Relaxed structures: amorphous Si65La21B14 oxide

A learned potential made each cell by melting and quenching, and DFT then relaxed it at 0 K.

A cell of the glass, with its volume free (B5La7O64Si23), relaxed in r2SCAN+rVV10:
99
Lattice="10.9598 0 0 0 10.9598 0 0 0 10.9598" pbc="T T T"
O 8.862 2.056 0.043
O 0.982 10.304 0.033
O 2.211 7.231 0.234
Si 8.056 3.224 0.741
Si 0.665 7.383 0.696
O 5.19 7.599 0.673
Si 3.612 7.933 0.779
Si 10.474 4.614 1.046
O 2.949 4.674 1.275
O 8.933 4.407 1.534
O 0.079 6.083 1.494
O 7.679 8.811 1.488
O 9.791 10.495 1.492
Si 0.408 10.137 1.57
O 7.049 2.701 1.92
O 0.38 3.536 1.908
O 0.469 8.496 1.892
O 4.135 2.482 2.156
Si 8.513 9.91 2.302
La 6.941 6.548 2.425
O 3.295 8.045 2.37
O 4.917 10.108 2.435
Si 3.578 3.898 2.532
O 1.243 10.913 2.638
O 7.618 0.227 2.762
La 3.326 0.684 3.131
O 4.778 4.881 3.061
Si 7.301 1.751 3.213
Si 4.5 8.784 3.239
Si 0.75 3.608 3.498
O 2.369 3.735 3.653
O 5.623 7.758 3.699
O 9.102 9.223 3.704
O 8.82 6.387 3.766
O 8.673 2.321 3.962
O 0.39 2.164 4.222
O 6.083 1.814 4.279
O 0.005 4.776 4.312
B 5.382 4.752 4.302
La 10.657 7.185 4.266
O 6.704 4.812 4.367
O 3.562 9.355 4.514
O 9.787 0.123 4.921
Si 9.902 1.712 4.9
B 8.947 10.008 4.873
O 3.748 1.27 5.378
O 4.524 4.722 5.4
La 8.727 4.552 5.488
O 3.03 7.006 5.541
Si 5.33 1.195 5.644
O 8.122 9.591 5.813
Si 3.059 8.626 5.855
O 6.006 10.696 5.873
Si 4.203 6.069 6.197
O 9.825 2.512 6.274
O 1.548 9.074 6.262
O 5.588 6.959 6.354
O 9.558 6.512 6.538
B 7.155 10.251 6.665
La 1.606 2.493 6.845
O 5.732 2.065 6.969
O 4.07 8.907 7.083
O 0.534 0.415 7.275
O 7.748 0.416 7.429
Si 5.502 8.21 7.402
Si 0.983 9.884 7.589
O 0.55 4.454 7.702
O 3.747 5.727 7.717
O 6.686 9.234 7.653
B 9.06 6.299 7.77
O 8.573 4.987 8.073
Si 6.629 1.405 8.152
O 10.636 9.101 8.151
O 3.167 1.991 8.319
O 6.073 4.886 8.431
O 7.631 2.668 8.551
O 2.138 9.84 8.727
O 8.841 7.22 8.751
Si 4.891 5.891 8.865
O 5.402 7.462 8.878
Si 7.429 4.222 8.978
La 9.648 0.951 9.113
O 0.433 2.401 9.206
Si 0.545 4.02 9.236
Si 9.698 8.472 9.327
O 6.046 0.638 9.424
B 3.412 1.925 9.623
O 1.924 4.565 9.884
O 8.725 9.635 9.851
Si 2.428 10.348 10.224
O 3.974 2.981 10.33
O 4.322 5.546 10.298
O 3.067 0.838 10.418
O 10.435 4.551 10.389
O 10.677 7.774 10.428
La 6.316 9.527 10.535
O 7.332 4.237 10.598
Si 3.273 4.376 10.685
O 3.557 9.366 10.886

A cell of the glass, with its volume free (B5La7O64Si23), relaxed in r2SCAN+rVV10:
99
Lattice="11.0224 0 0 0 11.0224 0 0 0 11.0224" pbc="T T T"
Si 5.09 8.227 0.073
O 1.186 3.673 0.376
Si 4.216 4.535 0.562
O 5.767 5.029 0.608
O 0.411 9.184 0.642
O 1.611 0.516 0.781
O 4.308 2.977 1.046
O 5.725 0.709 1.059
O 9.739 3.451 1.284
O 3.32 5.384 1.602
O 4.628 8.604 1.552
Si 0.272 3.61 1.707
La 8.405 1.02 1.771
Si 5.308 2.067 1.881
O 9.09 8.845 1.85
Si 10.628 9.295 2.046
Si 1.138 0.713 2.321
O 6.698 2.8 2.339
O 10.66 10.938 2.39
O 0.661 2.269 2.595
O 0.446 4.885 2.656
O 6.826 7.545 2.845
O 7.062 10.213 2.781
Si 7.835 8.828 2.942
Si 3.341 6.051 3.075
O 2.44 7.432 3.102
O 4.611 1.548 3.225
O 0.405 8.618 3.231
La 4.292 10.072 3.209
O 2.075 0.186 3.458
O 4.862 6.317 3.491
B 1.178 7.589 3.634
B 6.083 6.832 3.733
O 8.614 2.104 3.852
Si 7.314 3.051 3.884
O 7.684 4.628 4.066
O 2.569 5.05 4.125
Si 0.921 5.127 4.208
O 8.63 8.658 4.353
O 0.63 6.708 4.531
B 4.858 1.916 4.66
O 6.035 2.765 4.822
O 6.645 6.562 4.992
B 7.514 5.473 5.122
O 4.255 8.897 5.112
La 0.094 1.625 5.212
O 3.661 2.515 5.18
O 0.127 4.21 5.221
O 5.091 0.588 5.28
O 10.237 10.602 5.353
Si 8.912 9.768 5.5
O 7.581 10.671 5.558
Si 6.257 0.157 6.298
O 8.092 5.392 6.33
O 9.473 2.33 6.635
Si 3.22 3.019 6.628
Si 4.362 8.953 6.696
O 1.572 2.83 6.833
O 8.875 8.862 6.875
O 6.78 1.466 7.117
O 3.956 4.341 7.174
O 5.66 9.906 7.151
O 4.749 7.497 7.301
O 1.329 0.519 7.373
La 10.059 4.606 7.405
O 2.977 9.397 7.439
La 7.016 7.172 7.5
Si 8.277 1.949 7.644
O 0.438 8.93 7.616
O 3.384 1.875 7.84
B 1.893 1.799 7.93
Si 1.597 10.045 7.941
Si 9.973 8.417 8.021
O 9.709 6.857 8.17
O 8.81 0.628 8.444
O 7.931 3.335 8.375
La 3.173 6.172 8.618
La 5.534 3.174 8.776
O 1.128 4.856 8.874
O 6.341 5.62 9.081
O 1.32 2.168 9.189
O 9.414 9.221 9.329
O 5.638 1.113 9.512
O 1.603 10.171 9.558
Si 9.01 10.735 9.726
Si 0.821 3.579 9.808
O 10.163 3.591 9.783
O 3.755 4.442 10.057
O 4.024 7.35 10.278
O 5.36 9.65 10.32
Si 6.042 0.049 10.575
O 10.284 0.257 10.616
Si 6.764 5.848 10.645
O 7.689 10.73 10.68
O 8.246 5.166 10.847
Si 0.744 10.555 10.835
O 7.918 2.418 10.932
Si 8.903 3.661 10.865
O 6.592 7.439 10.95

A cell of the glass, with its volume free (B4La8O64Si23), relaxed in r2SCAN+rVV10:
99
Lattice="11.1078 0 0 0 11.1078 0 0 0 11.1078" pbc="T T T"
Si 1.891 5.583 0.082
O 7.315 6.501 0.164
O 4.938 7.417 0.287
Si 8.823 5.962 0.369
O 9.274 9.564 0.44
O 2.885 4.355 0.485
Si 0.063 1.693 0.583
Si 6.455 7.832 0.58
Si 10.881 9.648 0.607
Si 2.961 2.701 0.738
O 0.099 0.12 0.984
O 8.605 4.549 1.108
O 1.429 2.269 1.212
O 9.886 2.31 1.331
O 1.39 6.601 1.265
O 9.828 6.833 1.291
O 5.373 10.953 1.449
O 2.813 10.102 1.717
O 4.115 2.518 1.779
O 0.159 8.857 2.024
La 7.643 0.516 2.124
Si 0.089 7.213 2.078
O 6.858 8.083 2.111
Si 9.359 3.611 2.173
Si 4.217 10.488 2.5
O 10.575 4.376 2.867
O 8.33 2.992 3.211
O 4.693 9.13 3.296
La 1.287 0.068 3.424
O 9.695 0.331 3.536
Si 6.074 8.309 3.537
O 6.419 1.82 3.616
O 0.102 6.744 3.611
O 3.624 0.369 3.657
O 3.527 4.927 3.726
O 7.083 9.958 3.741
B 7.106 2.981 3.931
O 5.43 6.79 3.856
La 4.273 2.693 4.029
O 1.655 2.211 4.198
Si 10.681 5.31 4.229
Si 4.101 6.163 4.499
O 6.597 3.953 4.684
O 3.044 7.385 4.85
B 7.706 9.332 4.782
O 7.077 8.108 4.946
O 9.318 5.478 5.018
Si 9.409 0.142 5.097
O 0.731 4.607 5.1
Si 1.355 3.161 5.458
O 1.355 9.34 5.451
O 8.774 9.776 5.457
O 10.882 0.093 5.81
O 8.391 1.206 5.772
Si 2.625 8.425 5.973
O 2.938 3.478 6.083
O 4.509 5.685 6.103
La 7.5 5.923 6.226
O 3.729 9.488 6.527
O 0.706 2.431 6.706
Si 0.472 10.04 6.711
Si 3.472 4.772 6.96
Si 7.934 1.422 7.324
O 2.034 5.421 7.346
O 2.026 7.764 7.346
O 8.624 7.599 7.431
O 10.546 9.081 7.414
O 7.426 2.995 7.461
O 3.851 0.918 7.701
B 1.452 6.584 7.715
O 1.643 10.674 7.686
Si 3.322 10.509 7.751
B 9.279 8.658 7.893
O 6.834 0.502 7.994
O 9.405 1.425 8.111
O 3.989 4.191 8.349
La 2.167 2.348 8.384
O 0.292 6.535 8.425
O 10.54 3.961 8.454
O 6.824 5.17 8.678
O 8.823 9.502 8.93
Si 7.173 3.618 8.96
Si 9.843 2.611 9.088
O 3.827 9.945 9.184
Si 10.747 5.345 9.287
O 8.537 3.217 9.813
La 5.452 0.701 9.873
O 6 3.029 9.914
O 9.419 5.903 9.981
O 11.016 1.972 10.086
O 2.768 6.427 10.147
La 4.986 5.247 10.23
Si 8.205 9.916 10.336
O 3.23 1.932 10.452
O 0.613 4.862 10.51
O 0.682 9.115 10.548
O 7.737 0.311 10.711
O 6.866 9.024 10.668
La 2.914 8.721 10.919

A cell of the glass, with its volume free (B5La7O62Si22), relaxed in r2SCAN+rVV10:
96
Lattice="11.2323 0 0 0 11.2323 0 0 0 11.2323" pbc="T T T"
B 2.763 5.602 0.15
O 2.007 4.469 0.427
O 10.41 6.991 0.528
O 2.073 10.535 0.502
B 8.935 3.177 0.744
O 5.783 10.678 0.812
La 8.435 5.916 0.883
O 10.768 9.63 0.891
O 6.075 6.064 0.972
O 9.648 1.968 1.064
O 4.694 3.738 1.209
O 3.496 6.13 1.167
Si 0.028 2.027 1.396
Si 0.805 10.356 1.538
O 8.049 3.589 1.65
Si 4.871 5.334 1.721
O 0.385 0.58 2.024
La 7.312 1.223 2.182
O 0.582 3.123 2.379
La 4.131 9.977 2.351
O 1.562 9.418 2.619
La 2.758 3.387 2.92
O 3.262 0.875 3.196
O 4.556 5.158 3.288
O 7.873 5.853 3.424
O 7.588 8.552 3.449
O 0.717 7.001 3.538
O 5.828 10.558 3.591
O 8.353 11.123 3.648
O 6.197 2.435 3.678
Si 1.482 8.388 3.894
O 10.357 5.001 4.08
Si 7.274 10.043 4.115
O 3.025 8.143 4.258
Si 7.42 7.222 4.352
B 3.496 0.999 4.523
O 1.883 4.866 4.511
Si 0.522 5.721 4.534
Si 8.915 5.404 4.669
O 0.497 9.171 4.889
O 3.953 2.263 4.999
O 6.006 7.087 5.027
Si 5.586 2.475 5.124
O 8.715 6.899 5.35
O 3.327 0.015 5.428
La 4.008 6.222 5.375
O 8.38 4.257 5.665
O 7.176 9.756 5.721
O 5.802 3.861 5.963
O 0.199 6.222 6.047
O 6.236 1.294 6.096
Si 0.025 9.598 6.35
O 9.679 9.856 6.397
O 0.743 10.972 6.7
B 3.35 0.06 6.814
Si 7.205 4.12 6.802
Si 8.181 9.982 6.944
B 7.245 1.393 6.995
O 0.468 8.44 7.395
O 3.977 10.261 7.407
O 7.985 0.329 7.474
O 2.686 1.045 7.536
O 7.625 2.634 7.519
Si 11.195 6.897 7.497
O 3.407 5.61 7.606
O 7.036 5.273 7.831
Si 1.168 0.612 7.992
O 9.68 6.873 8.049
O 7.956 8.939 8.134
O 0.046 1.684 8.333
O 5.239 8.218 8.432
O 0.88 6.081 8.523
Si 2.307 5.363 8.726
Si 4.653 9.644 8.744
Si 8.787 7.848 9.02
O 1.907 3.815 9.138
O 1.281 10.819 9.261
O 5.664 10.8 9.322
La 9.329 1.818 9.415
La 5.626 6.203 9.369
O 4.974 4.023 9.827
O 9.834 8.777 9.86
O 3.515 9.456 9.913
O 7.847 7.011 10.025
O 2.922 6.064 10.113
Si 1.999 9.794 10.257
O 1.132 8.443 10.493
O 7.858 0.468 10.619
Si 1.88 3.18 10.614
Si 6.265 0.197 10.686
O 9.145 3.774 10.777
O 3.199 2.284 10.927
O 5.75 1.749 11.018
Si 4.707 2.969 10.955
O 0.609 2.278 11.083
Si 10.824 8.356 11.073

A cell of the glass, with its volume free (B5La7O62Si22), relaxed in r2SCAN+rVV10:
96
Lattice="10.994 0 0 0 10.994 0 0 0 10.994" pbc="T T T"
La 2.205 7.105 0.105
Si 3.963 1.976 0.165
O 5.15 5.977 0.223
O 2.823 0.853 0.299
O 5.442 1.443 0.311
O 1.792 9.517 0.297
Si 6.713 0.512 0.415
O 10.421 10.824 0.352
O 9.675 2.723 0.567
O 9.218 6.692 0.62
O 6.272 9.978 0.661
Si 10.749 3.95 0.779
Si 7.342 8.801 0.92
O 1.138 3.316 1.346
Si 2.563 4.135 1.301
O 6.686 7.399 1.291
Si 2.435 10.662 1.319
O 3.758 3.052 1.365
B 5.333 6.776 1.462
O 4.279 7.758 1.542
La 7.334 4.878 1.709
O 0.591 7.234 1.735
O 7.498 0.967 1.808
Si 10.207 6.528 1.948
O 10.123 4.872 2.021
O 8.409 9.257 2.083
O 3.764 10.158 2.053
O 2.663 5.402 2.215
La 10.061 0.573 2.44
O 1.343 10.918 2.439
O 5.465 5.906 2.594
Si 4.225 8.807 2.807
O 6.724 3.165 2.969
Si 6.776 1.604 3.198
O 9.306 7.049 3.206
O 5.381 0.824 3.479
Si 8.926 8.621 3.536
O 5.703 8.902 3.462
O 3.115 8.241 3.83
O 10.177 9.563 3.901
O 0.347 1.319 4.333
O 7.867 1.212 4.41
La 3.925 5.896 4.366
O 7.738 8.63 4.626
La 1.597 9.9 4.633
B 4.791 0.648 4.735
B 6.351 8.686 4.686
O 3.737 10.852 5.011
O 2.816 4.241 5.404
O 5.461 1.366 5.727
Si 0.052 1.665 5.84
O 7.41 3.43 5.81
O 5.683 8.544 5.835
Si 7.954 1.926 5.909
O 5.539 5.342 5.985
O 9.546 2.082 6.185
O 0.829 2.916 6.539
O 0.378 6.357 6.524
O 0.465 0.268 6.64
Si 2.411 3.361 6.631
O 2.283 8.408 6.657
Si 6.423 4.304 6.779
O 3.277 2.056 6.944
Si 4.857 1.712 7.231
O 7.539 1.204 7.337
Si 1.032 7.598 7.339
O 10.832 8.794 7.324
La 4.36 9.279 7.494
O 5.592 3.136 7.614
O 7.615 5.058 7.749
Si 10.869 10.319 7.832
O 4.89 0.402 8.144
O 2.264 4.152 8.106
La 10.775 4.903 8.089
O 9.439 10.847 8.347
B 7.678 6.119 8.59
Si 8.401 1.038 8.719
O 1.324 6.928 8.798
O 4.481 5.227 8.896
O 8.961 6.609 8.979
O 6.61 6.775 9.093
O 0.89 10.425 9.092
O 9.126 2.438 9.208
Si 3.339 4.19 9.329
O 4.217 7.813 9.457
O 3.811 2.701 9.718
Si 5.119 6.509 9.674
O 7.569 0.632 10.051
O 10.685 8.383 10.236
Si 9.268 7.607 10.276
O 10.904 4.776 10.419
B 8.774 3.009 10.461
O 8.115 8.704 10.474
Si 0.355 9.861 10.526
O 7.748 3.813 10.657
O 2.614 4.72 10.698

A cell of the glass, with its volume free (B5La7O62Si22), relaxed in r2SCAN+rVV10:
96
Lattice="11.0841 0 0 0 11.0841 0 0 0 11.0841" pbc="T T T"
Si 8.53 4.461 0.266
O 3.534 6.267 0.359
B 2.116 6.246 0.635
O 7.394 3.406 0.682
O 9.672 8.313 0.677
O 2.553 9.649 0.657
Si 5.919 2.801 1.013
O 4.827 3.979 1.248
Si 4.849 5.642 1.219
O 0.494 2.11 1.264
O 1.546 5.242 1.253
O 8.609 5.631 1.366
B 8.967 8.871 1.708
O 6.147 6.278 2.053
O 9.041 10.144 2.139
Si 2.763 9.486 2.227
O 7.889 8.132 2.254
O 6.101 1.926 2.361
Si 7.698 6.503 2.403
O 2.829 7.888 2.481
O 3.912 5.79 2.744
O 4.094 10.273 2.762
La 10.421 0.822 2.911
La 2.25 3.769 2.986
O 1.507 10.176 3.036
B 3.592 7.022 3.235
O 3.21 1.702 3.294
La 6.821 10.373 3.264
O 8.122 1.416 3.385
B 7.025 2.208 3.374
Si 3.885 0.425 3.937
O 8.213 6.145 3.895
O 0.293 2.682 4.053
O 10.639 5.165 4.117
O 10.244 7.888 4.135
O 6.732 3.193 4.287
O 3.999 7.52 4.427
B 1.5 10.584 4.398
O 5.313 0.432 4.633
Si 9.707 6.445 4.555
Si 10.618 3.76 4.945
O 0.289 10.833 4.897
O 2.748 10.789 4.998
O 2.389 4.538 5.224
O 8.081 10.201 5.17
O 9.121 3.323 5.281
O 5.979 8.79 5.461
Si 7.595 3.145 5.669
O 5.88 6.148 5.726
Si 5 7.486 5.677
La 10.149 9.046 6.124
O 9.69 6.461 6.203
Si 7.156 9.56 6.35
O 7.405 1.723 6.38
O 0.136 3.979 6.457
Si 1.781 4.285 6.66
O 7.223 4.25 6.791
O 4.188 7.742 7.043
Si 6.008 5.277 7.092
O 8.129 8.737 7.271
O 1.18 9.492 7.323
O 6.283 10.653 7.252
O 2.25 2.912 7.417
La 3.669 10.003 7.484
O 4.616 4.732 7.614
Si 6.787 1.069 7.697
O 1.625 5.461 7.813
La 10.254 5.588 8.198
O 5.565 1.918 8.315
O 6.526 6.32 8.274
O 10.292 11.011 8.251
O 1.768 0.61 8.516
Si 0.715 10.441 8.518
O 7.952 1.025 8.817
Si 2.005 2.197 8.827
La 3.575 6.275 8.916
O 9.975 7.584 9.171
O 3.029 8.558 9.324
Si 9.2 0.243 9.444
O 4.356 10.993 9.378
Si 4.68 1.437 9.62
O 0.73 2.785 9.648
O 3.335 2.365 9.724
Si 6.948 6.278 9.828
O 8.171 5.151 9.894
O 0.73 9.699 9.962
O 8.722 9.929 10.034
Si 9.057 8.353 10.24
O 7.557 7.674 10.324
Si 1.963 8.768 10.51
O 9.904 1.18 10.564
O 5.698 5.795 10.715
O 5.51 1.755 10.967
Si 10.883 2.441 10.96
O 9.942 3.778 11.037
O 1.471 7.277 10.994
